Relaxed structures: Cmcm InPO4(112) on Fdd2 Sr3P4(100)

2 cells of InPO4(112) on 2 of Sr3P4(100), with [1-10] along [011]; the film is strained by −0.4% and −4.6% in the plane and +2.2% along its normal. The learned potential PET-MAD placed the film on the substrate, for up to three pairs of terminations. DFT then relaxed up to 6 Å on each side of the interface, with the rest of the substrate held and the rest of the film rigid, and the same atoms of each slab alone.

The interface (28 In, 112 O, 84 P and 42 Sr atoms), relaxed in r2SCAN+rVV10:
266
Lattice="-2.9185 8.6779 0 -11.6741 0 0 0 0 57.6" pbc="T T F"
P -9.071 7.118 6.564
P -3.234 7.118 6.564
P -6.327 0.241 7.707
P -0.49 0.241 7.707
Sr -12.16 8.123 7.839
Sr -6.323 8.123 7.839
Sr -12.053 2.856 8.784
Sr -6.216 2.856 8.784
Sr -9.054 6.004 9.186
Sr -3.217 6.004 9.186
P -11.488 0.192 9.95
P -5.651 0.192 9.95
P -11.879 5.669 9.932
P -6.042 5.669 9.932
P -9.794 1.604 10.366
P -3.956 1.604 10.366
P -7.374 4.357 11.134
P -1.537 4.357 11.134
Sr -7.295 1.399 12.186
Sr -1.458 1.399 12.186
Sr -10.259 4.29 12.242
Sr -4.421 4.29 12.242
Sr -13.067 7.356 12.254
Sr -7.23 7.356 12.254
P -7.306 4.319 13.368
P -1.469 4.319 13.368
P -10.27 7.342 13.525
P -4.433 7.342 13.525
P -11.73 3.003 14.476
P -5.892 3.003 14.476
P -11.684 8.658 14.633
P -5.846 8.658 14.633
Sr -5.859 0 15.785
Sr -0.022 0 15.785
Sr -8.748 2.921 15.752
Sr -2.911 2.921 15.752
Sr -11.666 5.757 15.817
Sr -5.829 5.757 15.817
P -8.765 0.02 16.936
P -2.928 0.02 16.936
P -8.811 5.675 17.093
P -2.974 5.675 17.093
P -7.352 1.336 18.044
P -1.515 1.336 18.044
P -10.224 4.359 18.201
P -4.387 4.359 18.201
Sr -10.207 1.418 19.32
Sr -4.37 1.418 19.32
Sr -7.318 4.339 19.352
Sr -1.481 4.339 19.352
Sr -10.207 7.26 19.385
Sr -4.37 7.26 19.385
P -10.224 4.319 20.503
P -4.387 4.319 20.503
P -13.189 7.342 20.661
P -7.352 7.342 20.661
P -8.811 3.003 21.611
P -2.974 3.003 21.611
P -8.765 8.658 21.769
P -2.928 8.658 21.769
Sr -8.777 0 22.92
Sr -2.94 0 22.92
Sr -11.666 2.921 22.887
Sr -5.829 2.921 22.887
Sr -8.748 5.757 22.953
Sr -2.911 5.757 22.953
P -5.846 0.02 24.071
P -0.009 0.02 24.071
P -11.729 5.675 24.229
P -5.892 5.675 24.229
P -10.27 1.336 25.179
P -4.433 1.336 25.179
P -7.306 4.359 25.337
P -1.469 4.359 25.337
Sr -7.155 1.448 26.248
Sr -1.49 1.516 26.454
Sr -13.385 7.229 26.475
Sr -7.247 7.242 26.505
Sr -4.544 4.309 26.684
Sr -10.336 4.899 26.703
P -4.504 7.273 27.513
P -7.51 4.185 27.619
P -1.671 4.434 27.593
P -10.873 7.78 28.24
Sr -9.506 1.89 28.332
P -5.714 8.62 28.707
P -6.282 2.8 28.822
P -11.939 3.259 28.774
P -9.101 6.689 28.989
P -12.758 7.877 29.455
P -7.058 7.485 29.97
Sr -3.765 7.067 30.465
Sr -2.586 2.458 30.573
Sr -11.457 5.591 30.633
Sr -7.158 0.553 30.852
P -10.084 0.832 30.884
Sr -7.662 4.599 31.007
O -2.918 4.85 31.441
P -4.435 0.292 31.498
O -1.337 0.306 31.761
O -7.408 2.528 32.418
O -8.798 6.079 32.665
O -10.982 7.236 32.737
O -12.516 4.985 32.792
P -2.347 5.354 32.775
O -2.458 6.886 32.754
O -1.681 2.456 32.912
O -9.727 3.081 32.928
P -1.278 0.97 33.101
In -5.228 3.821 33.239
In -12.807 8.471 33.216
P -8.407 2.595 33.572
P -9.9 6.547 33.61
In -7.17 7.96 33.709
O -11.557 1.108 33.789
In -11.59 3.433 33.81
O -3.108 4.811 33.988
O -2.19 0.241 34.112
O -8.527 1.176 34.222
O -6.326 5.838 34.298
O -4.897 1.257 34.396
O -10.419 5.362 34.457
O -9.318 7.592 34.63
O -7.922 3.532 34.677
O -12.272 7.73 35.515
O -4.907 3.389 35.581
O -1.353 3.48 35.607
O -3.038 7.777 35.739
P -4.722 1.856 35.778
O -10.636 3.074 35.751
P -6.204 6.146 35.794
O -6.579 7.661 35.858
In -7.607 0.176 36.037
In -9.11 4.519 36.097
In -3.244 4.564 36.131
In -1.906 0.134 36.216
O -4.836 5.97 36.424
O -3.374 1.683 36.469
P -13.453 7.452 36.501
P -11.939 3.011 36.588
O -5.85 1.282 36.702
O -7.259 5.428 36.675
O -13.447 5.922 36.858
O -12.162 1.548 36.968
O -8.712 1.574 37.181
O -10.198 5.937 37.174
O -11.79 3.796 37.843
O -13.249 8.135 37.843
O -8.592 3.804 38.166
O -10.051 8.143 38.166
O -3.037 4.054 38.319
O -4.497 8.393 38.319
P -8.557 2.286 38.513
O -5.49 3.914 38.515
P -10.016 6.625 38.513
O -6.949 8.252 38.515
In -11.49 0.822 38.896
In -5.65 0.823 38.895
In -12.95 5.161 38.896
In -7.109 5.162 38.895
O -7.279 2.053 39.281
P -4.21 3.692 39.281
O -8.739 6.392 39.281
P -5.669 8.031 39.281
O -9.737 1.937 39.473
O -11.196 6.276 39.473
O -4.156 2.171 39.618
O -5.615 6.51 39.618
O -0.986 2.17 39.961
O -2.445 6.509 39.961
O -2.538 0.066 40.595
O -3.998 4.405 40.595
O -11.015 0.074 40.918
O -12.474 4.413 40.918
O -5.46 0.324 41.072
O -6.919 4.663 41.072
O -7.913 0.184 41.268
P -12.439 2.895 41.266
O -9.372 4.522 41.268
P -13.899 7.234 41.266
In -9.532 1.431 41.648
In -3.699 1.431 41.649
In -10.991 5.77 41.648
In -5.158 5.77 41.649
O -11.162 2.662 42.033
P -8.092 4.301 42.034
O -12.621 7.001 42.033
P -9.551 8.64 42.034
O -1.945 2.546 42.226
O -3.404 6.885 42.226
O -8.038 2.78 42.371
O -9.497 7.119 42.371
O -4.868 2.779 42.713
O -6.327 7.118 42.713
O -6.421 0.675 43.348
O -7.88 5.014 43.348
O -3.223 0.683 43.671
O -4.682 5.022 43.671
O -9.342 0.933 43.824
O -10.802 5.272 43.824
O -11.795 0.793 44.02
P -4.647 3.504 44.018
O -13.255 5.131 44.02
P -6.107 7.843 44.018
In -7.581 2.04 44.401
In -1.74 2.041 44.4
In -9.04 6.379 44.401
In -3.199 6.379 44.4
P -10.515 0.572 44.786
O -3.37 3.271 44.786
P -11.974 4.91 44.786
O -4.829 7.61 44.786
O -5.827 3.155 44.978
O -7.286 7.494 44.978
O -11.92 3.389 45.123
O -13.379 7.728 45.123
O -8.75 3.388 45.466
O -10.209 7.727 45.466
O -10.303 1.279 46.109
O -11.763 5.618 46.109
O -7.079 1.285 46.375
O -8.538 5.624 46.375
O -3.931 1.363 46.7
O -1.503 1.594 46.669
O -5.391 5.702 46.7
O -2.963 5.932 46.669
P -8.489 4.123 46.757
P -9.948 8.462 46.757
In -5.562 2.637 47.048
In -7.022 6.976 47.048
In -11.384 2.636 47.251
In -12.843 6.975 47.251
P -2.701 1.163 47.55
O -7.217 3.825 47.499
P -4.161 5.502 47.55
O -8.677 8.164 47.499
O -9.663 3.872 47.769
O -4.051 3.964 47.827
O -11.122 8.21 47.769
O -5.511 8.303 47.827
O -12.557 3.972 48.306
O -14.016 8.311 48.306
O -2.641 1.75 48.965
O -5.482 1.867 48.977
O -4.1 6.089 48.965
O -6.941 6.206 48.977
O -10.77 1.893 49.251
O -12.229 6.232 49.251
P -10.964 0.386 49.63
P -12.424 4.725 49.63
In -3.696 3.344 49.841
In -5.155 7.683 49.841
In -9.344 3.709 49.916
In -10.803 8.048 49.916
O -7.733 2.476 49.952
O -9.193 6.815 49.952
P -6.307 2.019 50.279
P -7.767 6.358 50.279
O -0.599 0.14 50.432
O -2.058 4.479 50.432
O -9.753 0.006 50.505
O -11.212 4.345 50.505
O -6.514 0.651 50.939
O -7.973 4.99 50.939
O -5.364 2.99 51.078
O -6.823 7.329 51.078

The strained slab of Cmcm InPO4(112) alone (28 In, 112 O and 28 P atoms), relaxed in r2SCAN+rVV10:
168
Lattice="-2.9185 8.6779 0 -11.6741 0 0 0 0 32" pbc="T T F"
O -3.463 4.224 6.583
O -4.924 8.569 6.58
O -0.849 2.224 6.707
O -2.31 6.562 6.707
O -6.78 2.733 7.217
O -9.296 2.864 7.156
O -8.239 7.075 7.218
O -10.755 7.203 7.156
P -1.06 0.862 7.376
P -2.52 5.199 7.376
O -11.313 0.4 7.716
In -11.159 3.51 7.734
O -12.77 4.74 7.713
In -12.62 7.849 7.734
In -5.143 3.861 7.799
In -6.603 8.21 7.798
P -8.084 2.485 8.025
P -9.542 6.825 8.025
O -8.269 0.977 8.402
O -9.727 5.317 8.401
O -1.885 1.022 8.679
O -4.737 1.116 8.688
O -6.194 5.45 8.689
O -3.342 5.36 8.679
O -7.948 3.233 9.353
O -9.408 7.572 9.354
O -4.777 3.247 9.815
O -6.235 7.585 9.81
O -10.848 3.344 9.886
O -12.308 7.682 9.886
P -4.673 1.709 10.101
P -6.132 6.046 10.099
O -1.622 3.373 10.158
O -3.081 7.711 10.158
In -7.663 0.237 10.401
In -9.122 4.576 10.4
In -1.809 0.234 10.598
In -3.268 4.574 10.599
O -3.443 1.503 10.95
P -12.02 3.081 10.895
P -13.479 7.42 10.895
O -5.874 1.289 10.984
O -7.333 5.628 10.983
O -4.902 5.843 10.95
O -11.956 1.576 11.267
O -13.415 5.915 11.268
O -8.756 1.577 11.549
O -10.215 5.916 11.549
O -11.772 3.805 12.195
O -13.232 8.144 12.195
O -8.575 3.813 12.518
O -10.034 8.152 12.518
O -3.02 4.063 12.672
O -4.479 8.402 12.672
P -8.54 2.295 12.866
O -5.473 3.923 12.868
P -9.999 6.634 12.866
O -6.932 8.261 12.868
In -11.473 0.831 13.249
In -5.633 0.832 13.248
In -12.932 5.17 13.249
In -7.092 5.17 13.248
O -7.262 2.062 13.633
P -4.192 3.702 13.633
O -8.722 6.401 13.633
P -5.652 8.04 13.633
O -9.72 1.946 13.826
O -11.179 6.285 13.826
O -4.139 2.18 13.97
O -5.598 6.519 13.97
O -0.968 2.179 14.313
O -2.428 6.518 14.313
O -2.521 0.075 14.948
O -3.98 4.414 14.948
O -10.998 0.083 15.271
O -12.457 4.422 15.271
O -5.443 0.333 15.424
O -6.902 4.672 15.424
O -7.896 0.193 15.62
P -12.422 2.904 15.618
O -9.355 4.532 15.62
P -13.881 7.242 15.618
In -9.515 1.44 16
In -3.681 1.44 16.001
In -10.974 5.779 16
In -5.141 5.779 16.001
O -11.145 2.671 16.386
P -8.075 4.31 16.386
O -12.604 7.01 16.386
P -9.534 8.649 16.386
O -1.928 2.555 16.578
O -3.387 6.894 16.578
O -8.021 2.789 16.723
O -9.48 7.128 16.723
O -4.851 2.788 17.066
O -6.31 7.127 17.066
O -6.403 0.684 17.7
O -7.862 5.023 17.7
O -3.206 0.692 18.023
O -4.665 5.031 18.023
O -9.325 0.942 18.177
O -10.784 5.281 18.177
O -11.778 0.802 18.373
P -4.63 3.513 18.371
O -13.237 5.141 18.373
P -6.089 7.852 18.371
In -7.564 2.049 18.754
In -1.723 2.05 18.753
In -9.023 6.388 18.754
In -3.182 6.388 18.753
P -10.498 0.581 19.138
O -3.352 3.28 19.138
P -11.957 4.919 19.138
O -4.812 7.619 19.138
O -5.81 3.164 19.331
O -7.269 7.503 19.331
O -11.903 3.398 19.476
O -13.362 7.737 19.476
O -8.733 3.397 19.818
O -10.192 7.736 19.818
O -10.286 1.288 20.461
O -11.745 5.627 20.461
O -7.062 1.294 20.728
O -8.521 5.633 20.728
O -1.486 1.603 21.022
O -2.945 5.941 21.022
O -3.914 1.372 21.052
P -8.472 4.132 21.109
O -5.373 5.711 21.052
P -9.931 8.471 21.109
In -5.545 2.646 21.401
In -7.004 6.985 21.401
In -11.367 2.645 21.604
In -12.826 6.984 21.604
P -2.684 1.172 21.902
O -7.2 3.834 21.851
P -4.144 5.511 21.902
O -8.659 8.173 21.851
O -9.646 3.881 22.122
O -11.105 8.219 22.122
O -4.034 3.973 22.179
O -5.493 8.312 22.179
O -12.539 3.981 22.658
O -13.999 8.32 22.658
O -2.623 1.759 23.317
O -5.465 1.876 23.329
O -4.083 6.098 23.317
O -6.924 6.215 23.329
O -10.752 1.902 23.603
O -12.212 6.241 23.603
P -10.947 0.395 23.983
P -12.406 4.734 23.983
In -3.679 3.353 24.194
In -5.138 7.691 24.194
O -7.716 2.485 24.304
In -9.327 3.718 24.268
O -9.175 6.824 24.304
In -10.786 8.057 24.268
P -6.29 2.028 24.632
P -7.749 6.367 24.632
O -0.582 0.149 24.784
O -2.041 4.488 24.784
O -9.736 0.015 24.857
O -11.195 4.354 24.857
O -6.497 0.66 25.291
O -7.956 4.999 25.291
O -5.346 2.999 25.43
O -6.806 7.338 25.43
